Relaxed structures: amorphous Ni61Si39

A learned potential made each cell by melting and quenching, and DFT then relaxed it at 0 K.

A cell of the glass, with its volume free (Ni61Si39), relaxed in r2SCAN:
100
Lattice="10.3754 0 0 0 10.3754 0 0 0 10.3754" pbc="T T T"
Ni 6.41 7.761 0.094
Si 4.555 9.099 0.105
Ni 3.28 0.688 0.166
Ni 0.517 5.412 0.201
Ni 0.185 7.989 0.2
Si 2.422 6.831 0.327
Si 8.749 4.47 0.37
Si 1.331 9.978 0.717
Ni 5.47 1.489 0.821
Si 7.097 9.955 0.868
Ni 4.951 4.07 1.047
Ni 9.46 10.306 1.05
Ni 6.966 5.563 1.16
Ni 4.583 6.608 1.33
Si 3.321 2.571 1.574
Ni 9.294 2.58 1.558
Si 6.964 2.995 1.568
Ni 3.017 8.565 1.646
Ni 2.526 4.774 1.695
Ni 1.19 1.577 1.829
Ni 9.133 6.311 1.988
Si 0.359 4.347 2.22
Ni 1.067 6.89 2.237
Ni 5.508 8.939 2.172
Si 9.748 8.473 2.373
Si 7.076 7.326 2.718
Ni 3.474 0.573 2.764
Si 5.867 0.678 3.027
Ni 8.236 4.293 2.981
Ni 1.321 9.53 2.974
Ni 7.867 9.637 2.991
Si 9.677 0.829 3.11
Si 5.88 4.932 3.092
Si 3.099 6.54 3.062
Ni 4.991 2.753 3.19
Ni 7.776 1.857 3.5
Ni 2.398 2.896 3.712
Si 3.74 8.855 3.803
Ni 10.169 3.043 4.018
Ni 5.154 7.069 3.985
Ni 1.408 5.232 4.107
Si 1.371 1.022 4.253
Ni 3.97 4.856 4.284
Ni 8.829 7.573 4.281
Si 0.909 7.617 4.391
Ni 5.854 9.389 4.612
Si 9.581 5.396 4.707
Ni 7.245 5.799 4.711
Ni 10.043 9.686 4.749
Si 7.966 3.347 5.126
Si 7.838 10.372 5.138
Ni 6.011 1.496 5.186
Si 4.013 2.791 5.321
Ni 2.268 9.514 5.322
Ni 2.964 7.011 5.448
Ni 5.902 3.939 5.623
Si 1.298 3.424 5.745
Ni 9.325 1.501 5.9
Si 7.104 7.875 5.91
Si 4.316 0.044 6.019
Si 5.14 6.001 6.005
Ni 2.425 1.448 6.218
Ni 1.003 5.562 6.534
Ni 9.563 3.919 6.615
Ni 8.772 6.506 6.575
Ni 0.675 8.064 6.575
Ni 4.963 8.169 6.59
Si 0.616 0.016 6.711
Ni 8.846 9.338 6.946
Ni 6.492 10.309 7.056
Ni 4.701 1.931 7.339
Ni 7.25 2.497 7.275
Si 3.099 5.698 7.386
Si 2.774 8.407 7.352
Si 7.437 4.759 7.55
Ni 2.718 3.42 7.653
Ni 5.093 4.576 7.841
Ni 0.571 1.977 7.894
Si 8.712 0.928 8.121
Si 9.731 7.761 8.351
Si 6.25 8.507 8.398
Ni 4.366 9.983 8.379
Si 2.526 1.052 8.497
Si 0.862 4.349 8.56
Ni 1.484 6.82 8.635
Ni 9.323 5.576 8.679
Ni 4.266 7.249 8.885
Ni 0.152 9.964 8.924
Si 6.07 1.171 8.951
Ni 9.088 3.162 8.95
Ni 8.178 9.233 9.376
Si 4.248 2.887 9.48
Ni 2.442 8.932 9.52
Ni 6.67 3.6 9.598
Ni 3.204 4.996 9.612
Si 5.535 5.621 9.8
Si 10.333 1.616 10.135
Ni 1.898 2.883 10.084
Ni 7.847 1.438 10.226
Si 8.492 6.987 10.294

A cell of the glass, with its volume free (Ni61Si39), relaxed in r2SCAN:
100
Lattice="10.418 0 0 0 10.418 0 0 0 10.418" pbc="T T T"
Ni 1.934 5.389 0.015
Si 5.382 4.235 0.111
Ni 4.372 2.199 0.429
Si 8.933 1.073 0.516
Ni 6.912 2.417 0.525
Si 0.309 6.989 0.504
Ni 0.956 0.796 0.631
Si 5.416 0.19 0.983
Si 0.995 3.461 0.957
Si 7.359 8.427 0.972
Ni 9.113 3.28 1.239
Si 3.694 5.977 1.207
Ni 6.044 6.519 1.161
Ni 8.589 6.549 1.161
Ni 4.019 8.291 1.408
Si 1.709 9.196 1.396
Ni 9.715 8.986 1.487
Ni 3.238 0.432 1.836
Si 7.388 4.695 1.751
Ni 7.471 10.382 2.132
Ni 0.103 5.297 2.18
Ni 1.835 7.111 2.159
Ni 4.922 4.289 2.353
Ni 9.843 0.747 2.53
Ni 2.405 4.459 2.566
Ni 5.866 1.82 2.714
Si 3.571 2.47 2.773
Si 8.22 2.179 3.014
Si 9.848 7.266 3.042
Si 1.489 1.095 3.144
Ni 0.264 2.988 3.118
Si 5.67 7.687 3.067
Ni 5.088 9.843 3.062
Ni 7.602 6.42 3.415
Ni 3.804 6.517 3.455
Si 3.047 8.766 3.595
Ni 0.689 9.195 3.592
Si 6.573 3.756 3.833
Si 8.897 9.938 4.083
Ni 3.318 0.586 4.389
Si 0.763 4.773 4.36
Ni 6.968 8.934 4.36
Ni 8.706 4.051 4.503
Ni 1.352 6.963 4.59
Ni 4.808 2.649 4.711
Ni 2.294 2.925 4.697
Si 5.863 0.601 4.801
Si 4.129 4.78 4.782
Ni 9.614 1.52 4.882
Ni 9.188 7.909 5.05
Ni 5.688 6.687 5.201
Ni 4.654 9.054 5.41
Si 7.972 6.008 5.581
Ni 2.132 9.175 5.694
Si 1.558 1.052 5.831
Si 3.301 7.015 5.812
Ni 6.444 4.289 5.97
Ni 7.774 0.242 6.053
Ni 0.056 3.394 6.095
Si 8.056 2.651 6.215
Ni 10.178 5.796 6.201
Ni 2.167 4.934 6.258
Ni 10.174 9.901 6.27
Si 6.733 8.38 6.481
Si 0.583 7.819 6.63
Si 3.928 3.1 6.719
Ni 5.934 1.865 6.786
Ni 4.434 5.274 7.039
Si 3.632 9.94 7.226
Si 10.066 1.514 7.296
Ni 8.663 7.417 7.393
Ni 4.766 7.686 7.44
Ni 1.836 2.692 7.544
Ni 8.448 4.735 7.584
Si 6.432 5.997 7.682
Ni 5.784 9.984 7.904
Si 0.552 4.498 8.033
Si 8.16 9.575 8.018
Ni 1.594 0.308 8.058
Ni 2.411 8.265 8.092
Ni 3.875 1.423 8.278
Ni 7.962 1.663 8.298
Si 2.707 6.012 8.323
Ni 6.264 3.771 8.511
Ni 0.518 6.733 8.653
Ni 3.602 3.879 9.024
Ni 9.767 0.174 9.1
Ni 6.725 7.844 9.057
Si 5.839 1.491 9.152
Si 8.355 6.245 9.316
Ni 10.404 2.521 9.424
Si 8.285 3.526 9.546
Ni 4.691 6.15 9.476
Si 4.581 8.504 9.534
Si 0.863 9.042 9.478
Ni 9.093 8.305 9.73
Si 2.33 2.025 9.756
Ni 9.978 4.903 10.025
Ni 3.004 9.996 10.017
Ni 7.239 10.253 10.024

A cell of the glass, with its volume free (Ni61Si39), relaxed in r2SCAN:
100
Lattice="10.3914 0 0 0 10.3914 0 0 0 10.3914" pbc="T T T"
Si 2.93 8.384 0.049
Ni 1.007 7.192 0.118
Ni 6.369 3.083 0.248
Ni 1.881 0.005 0.332
Ni 8.111 4.871 0.312
Si 5.542 5.632 0.297
Ni 4.085 3.742 0.446
Si 9.095 6.932 0.392
Si 10.365 9.138 0.458
Si 2.412 2.258 0.618
Ni 8.695 2.487 0.751
Si 6.403 8.64 0.879
Ni 1.682 4.468 1.023
Ni 4.284 9.801 1.29
Ni 6.57 0.628 1.385
Si 9.971 4.137 1.463
Si 8.861 0.463 1.623
Ni 0.5 1.701 1.574
Ni 7.165 6.682 1.745
Ni 4.586 7.239 1.783
Ni 4.331 1.9 2.035
Si 2.308 6.519 2.031
Ni 8.79 8.603 2.079
Ni 5.615 4.574 2.341
Ni 10.299 6.386 2.294
Ni 1.319 8.629 2.27
Si 7.088 2.793 2.393
Si 2.272 0.358 2.53
Si 3.418 3.959 2.613
Ni 6.259 8.854 3.12
Ni 9.257 2.696 3.217
Si 3.664 8.553 3.334
Si 1.421 2.52 3.44
Ni 1.461 4.885 3.437
Ni 10.162 10.388 3.396
Si 5.373 0.537 3.491
Ni 7.625 0.763 3.667
Si 6.116 6.485 3.681
Si 9.558 4.843 3.934
Ni 3.821 5.945 3.862
Ni 8.477 6.866 3.983
Ni 7.31 4.419 4.068
Si 0.197 8.037 4.227
Ni 3.324 1.328 4.253
Si 8.369 9.122 4.362
Si 5.15 3.934 4.57
Ni 1.997 9.531 4.57
Ni 2.929 3.638 4.951
Si 9.286 1.473 5.103
Ni 0.436 3.313 5.248
Ni 4.514 9.617 5.189
Si 2.049 5.838 5.412
Ni 5.602 1.761 5.505
Si 4.61 7.343 5.495
Ni 6.697 8.03 5.514
Si 1.46 1.233 5.683
Ni 10.203 5.767 5.919
Si 7.668 5.856 5.859
Ni 10.334 9.93 5.857
Ni 8.676 3.753 6.076
Ni 4.074 5.303 6.29
Ni 1.137 7.767 6.323
Ni 7.913 10.265 6.261
Ni 8.951 7.852 6.476
Ni 6.304 4.004 6.591
Ni 3.472 0.943 6.744
Si 7.543 2.023 6.847
Si 4.177 3.076 6.839
Si 2.727 9.18 6.842
Si 5.773 0.145 7.092
Ni 9.97 1.644 7.277
Ni 1.851 2.961 7.256
Ni 6.094 6.383 7.448
Ni 4.866 8.549 7.389
Si 10.316 4.074 7.598
Ni 1.813 5.695 7.692
Ni 8.61 5.696 7.921
Si 7.169 8.452 7.914
Si 9.419 9.647 7.934
Si 3.809 6.7 8.059
Si 0.05 7.053 8.202
Ni 5.835 2.138 8.339
Si 1.586 0.891 8.407
Ni 4.584 4.562 8.589
Ni 8.452 3.131 8.723
Ni 1.158 9.023 8.682
Si 6.808 4.643 8.829
Ni 3.384 2.217 8.924
Ni 3.557 10.034 8.917
Si 2.314 4.217 9.279
Ni 5.981 10.038 9.361
Si 7.625 1.191 9.644
Ni 0.607 2.753 9.57
Ni 10.384 5.184 9.619
Ni 7.2 6.927 9.629
Ni 9.911 0.611 9.672
Ni 4.929 7.837 9.698
Ni 8.222 9.234 9.994
Ni 3.249 6.083 10.211
Si 4.828 1.316 10.318

A cell of the glass, with its volume free (Ni61Si39), relaxed in r2SCAN:
100
Lattice="10.4106 0 0 0 10.4106 0 0 0 10.4106" pbc="T T T"
Ni 8.35 0.676 0.074
Si 0.793 7.649 0.273
Si 2.704 1.396 0.661
Ni 3.141 7.062 0.818
Ni 1.135 5.508 0.942
Ni 7.096 8.951 0.945
Ni 2.322 9.493 0.951
Ni 6.524 2.27 1.109
Si 7.431 6.437 1.121
Si 5.289 7.579 1.134
Ni 0.431 1.011 1.226
Ni 1.74 3.201 1.538
Ni 8.09 4.21 1.549
Ni 4.159 2.971 1.641
Ni 4.716 9.79 1.594
Ni 5.34 5.36 1.764
Ni 9.202 7.815 2.022
Si 8.983 10.112 2.04
Si 10.056 3.029 2.136
Si 9.723 5.609 2.238
Si 2.993 5.149 2.269
Ni 1.367 7.469 2.635
Ni 2.759 0.972 2.849
Si 5.176 1.367 2.797
Ni 8.223 1.836 2.803
Si 1.083 9.814 2.768
Si 3.445 8.373 2.915
Ni 6.858 10.138 3.063
Si 6.649 3.493 3.212
Ni 5.709 7.952 3.348
Ni 7.19 5.837 3.355
Ni 1.036 4.846 3.568
Ni 10.404 1.201 3.671
Ni 4.482 4.117 3.748
Si 2.392 3.027 3.812
Ni 8.962 4.073 3.844
Si 7.927 8.175 3.884
Ni 4.506 10.056 4.077
Ni 9.465 6.557 4.227
Ni 10.072 8.991 4.218
Si 5.08 6.1 4.467
Si 8.432 0.332 4.619
Ni 6.448 1.544 4.682
Ni 2.119 9.174 4.716
Ni 4.098 1.959 4.859
Si 1.162 7.033 4.853
Ni 2.894 5.566 4.993
Si 0.224 3.107 5.198
Ni 1.8 1.364 5.349
Si 6.267 9.397 5.339
Ni 6.339 4.155 5.415
Ni 4.238 8.055 5.414
Ni 8.466 2.52 5.575
Ni 6.849 6.874 5.581
Si 8.454 5.208 5.758
Si 3.589 0.016 6.088
Ni 10.068 0.673 6.1
Si 4.066 3.881 6.079
Ni 8.566 8.781 6.145
Si 1.195 5.018 6.489
Si 0.478 8.93 6.532
Ni 10.067 6.668 6.635
Ni 7.451 0.459 6.801
Si 5.932 2.199 6.806
Ni 4.5 6.115 6.913
Ni 2.143 7.306 6.871
Ni 3.587 1.911 7.349
Si 1.355 2.43 7.419
Ni 7.72 3.912 7.441
Ni 6.332 8.371 7.373
Si 4.084 8.411 7.609
Ni 1.652 0.148 7.668
Si 8.922 1.99 7.746
Si 6.552 5.973 7.761
Ni 2.737 4.264 7.905
Ni 5.293 0.21 8.001
Ni 5.261 4.007 8.087
Si 9.034 7.844 8.211
Ni 9.502 10.157 8.212
Si 9.235 5.31 8.299
Ni 0.942 5.926 8.807
Si 3.162 6.356 8.858
Si 7.366 9.654 8.907
Ni 6.835 2.099 8.969
Ni 2.324 8.459 9.112
Si 3.374 0.042 9.198
Ni 0.11 1.916 9.301
Ni 7.246 7.347 9.451
Ni 4.329 2.07 9.675
Si 1.176 3.853 9.696
Ni 7.418 4.798 9.675
Ni 5.164 6.096 9.717
Ni 5.031 8.782 9.654
Si 0.67 10.066 9.788
Si 8.634 2.897 10.225
Ni 9.255 8.773 10.231
Si 5.897 0.452 10.395
Si 5.474 3.885 10.372
Ni 3.287 4.566 10.352
Ni 9.367 6.245 10.388

A cell of the glass, with its volume free (Ni61Si39), relaxed in r2SCAN:
100
Lattice="10.4228 0 0 0 10.4228 0 0 0 10.4228" pbc="T T T"
Ni 6.284 1.069 0.128
Ni 8.586 9.983 0.058
Ni 4.611 5.016 0.175
Si 10.374 1.084 0.423
Si 0.032 5.583 0.45
Ni 8.448 2.086 0.542
Ni 0.455 3.281 0.676
Ni 4.426 8.764 0.82
Ni 1.893 7.881 0.893
Ni 2.185 5.231 1.041
Ni 6.601 3.723 1.241
Ni 2.077 1.284 1.305
Ni 6.385 7.371 1.269
Ni 4.221 2.853 1.537
Ni 8.361 5.836 1.624
Ni 0.412 9.623 1.557
Si 4.489 0.544 1.733
Si 8.506 8.52 1.828
Ni 3.925 6.679 2.039
Ni 6.521 9.799 1.987
Si 8.806 3.667 2.054
Ni 10.314 7.233 2.225
Si 6.92 1.626 2.297
Ni 8.919 0.52 2.441
Si 1.953 3.282 2.531
Si 4.937 4.735 2.615
Ni 0.291 4.884 2.671
Ni 2.926 9.501 2.671
Si 2.05 7.331 3.069
Si 4.966 8.37 3.107
Si 1.005 0.651 3.219
Si 7.106 7 3.311
Ni 3.218 1.459 3.426
Ni 10.17 2.588 3.484
Ni 7.148 4.661 3.593
Ni 5.518 2.7 3.729
Ni 2.699 5.288 3.786
Si 9.219 5.945 3.995
Ni 0.986 8.978 4.074
Si 7.561 10.06 4.089
Ni 5.181 10.403 4.058
Ni 8.919 8.197 4.206
Ni 5.101 6.335 4.254
Ni 7.895 1.909 4.411
Si 3.425 3.355 4.535
Ni 9.765 0.291 4.744
Si 0.644 4.195 4.832
Ni 0.86 6.587 4.989
Si 2.892 10.165 4.999
Ni 6.448 8.308 5.1
Ni 1.529 1.957 5.19
Ni 8.796 4.208 5.485
Si 6.69 3.339 5.55
Si 6.953 5.89 5.622
Si 3.275 6.486 5.709
Ni 4.149 1.673 5.776
Si 6.335 0.805 5.969
Si 9.718 2.175 5.981
Ni 4.805 4.522 5.97
Si 10.304 8.692 5.996
Ni 2.291 4.427 6.279
Ni 2.125 8.414 6.329
Ni 9.118 6.556 6.35
Ni 8.12 9.688 6.359
Ni 4.589 9.644 6.479
Ni 5.265 6.847 6.804
Ni 0.374 0.369 7.019
Si 1.569 2.457 7.338
Si 1.131 6.216 7.258
Si 7.247 7.916 7.503
Ni 5.902 2.903 7.568
Si 9.413 4.413 7.643
Si 4.502 1.097 7.885
Si 3.666 8.045 7.925
Ni 7.383 5.607 7.97
Ni 9.451 8.487 8.039
Ni 2.57 10.263 7.984
Ni 6.733 0.328 8.184
Ni 3.544 3.263 8.227
Si 5.066 5.038 8.221
Si 8.961 0.305 8.291
Ni 9.871 2.377 8.485
Ni 1.143 4.347 8.716
Ni 9.914 6.252 8.832
Ni 1.613 7.727 8.822
Si 7.614 2.412 8.899
Ni 4.705 9.654 9.048
Ni 5.471 7.165 9.241
Ni 0.497 9.917 9.349
Ni 1.608 1.675 9.356
Si 5.312 3.001 9.828
Ni 7.997 7.495 9.813
Ni 8.718 4.302 9.877
Ni 3.862 1.299 10.031
Si 3.374 6.852 10.122
Si 6.501 9.146 10.15
Si 2.689 3.373 10.347
Si 6.854 5.552 10.272
Si 10.184 8.036 10.323
Si 2.578 9.816 10.314

A cell of the glass, with its volume free (Ni61Si39), relaxed in r2SCAN:
100
Lattice="10.3884 0 0 0 10.3884 0 0 0 10.3884" pbc="T T T"
Ni 2.445 1.813 0.026
Ni 7.875 4.438 0.084
Ni 5.439 9.978 0.088
Si 7.698 9.456 0.308
Ni 5.768 3.299 0.418
Ni 0.331 3.648 0.391
Si 3.022 10.032 0.437
Ni 3.532 4.352 0.649
Si 0.375 1.294 0.746
Si 1.73 5.74 0.823
Si 4.573 1.563 1.042
Ni 9.921 6.022 0.964
Ni 6.135 7.728 1.006
Ni 8.565 2.253 1.081
Si 5.456 5.278 1.507
Ni 3.668 6.793 1.61
Si 0.532 8.115 1.589
Ni 8.696 8.006 1.683
Si 2.074 3.011 1.845
Ni 7.545 5.885 2.016
Ni 9.368 10.366 2.037
Si 9.015 4.221 2.161
Si 4.77 9.312 2.277
Ni 2.466 8.989 2.444
Ni 2.939 1.009 2.601
Ni 6.9 3.512 2.567
Ni 7.002 9.557 2.579
Ni 0.748 4.583 2.734
Ni 4.362 3.217 2.751
Ni 10.319 2.164 2.864
Ni 5.531 1.06 3.079
Si 7.813 1.497 3.155
Si 3.034 5.022 3.166
Ni 1.597 6.787 3.244
Ni 5.603 6.886 3.18
Si 0.973 0.112 3.515
Si 7.762 7.524 3.552
Ni 10.2 8.559 3.674
Ni 9.54 6.053 3.789
Si 3.608 7.626 3.903
Ni 1.976 2.913 4.081
Si 5.677 4.766 4.051
Si 8.374 9.756 4.391
Ni 4.122 9.915 4.415
Ni 8.796 3.635 4.454
Si 3.927 1.819 4.678
Ni 6.142 2.669 4.857
Ni 6.213 8.554 4.911
Si 0.551 4.546 5.013
Ni 7.312 5.879 5.002
Ni 1.962 8.767 5.007
Ni 3.872 4.078 5.143
Si 0.108 1.993 5.259
Ni 8.284 1.391 5.416
Ni 4.728 6.49 5.448
Si 6.116 0.393 5.469
Ni 2.022 0.823 5.515
Si 0.6 7.091 5.456
Ni 8.822 7.732 5.584
Ni 10.172 9.984 5.786
Si 4.096 8.605 6.296
Ni 1.912 3.18 6.544
Si 7.535 3.25 6.549
Ni 5.82 4.664 6.586
Ni 4.185 0.568 6.726
Si 8.793 5.622 6.684
Ni 7.669 9.552 6.728
Ni 9.731 3.552 6.83
Si 6.753 7.33 6.795
Si 4.636 2.817 7.047
Si 3.271 5.227 6.988
Ni 0.938 5.487 7.103
Ni 2.353 7.438 7.193
Si 1.709 9.635 7.156
Ni 0.235 1.357 7.556
Ni 4.766 6.852 7.835
Ni 8.023 1.309 7.855
Ni 8.821 7.505 8.043
Si 9.568 9.682 8.03
Si 2.501 1.392 8.111
Si 5.97 10.321 8.075
Ni 7.03 5.736 8.439
Ni 6.569 3.274 8.537
Si 0.896 3.586 8.576
Ni 3.697 9.332 8.557
Ni 3.152 3.544 8.684
Si 0.682 6.988 8.839
Ni 9.553 5.189 8.854
Ni 6.534 8.25 8.97
Ni 4.68 1.559 9.066
Si 5.012 4.836 9.122
Si 8.975 2.893 9.16
Ni 2.899 5.994 9.214
Ni 1.219 10.253 9.343
Ni 9.153 0.547 9.843
Si 4.433 7.676 9.927
Si 6.951 1.468 9.954
Ni 9.865 8.482 10.008
Si 8.064 6.788 10.172
Ni 2.101 8.009 10.363
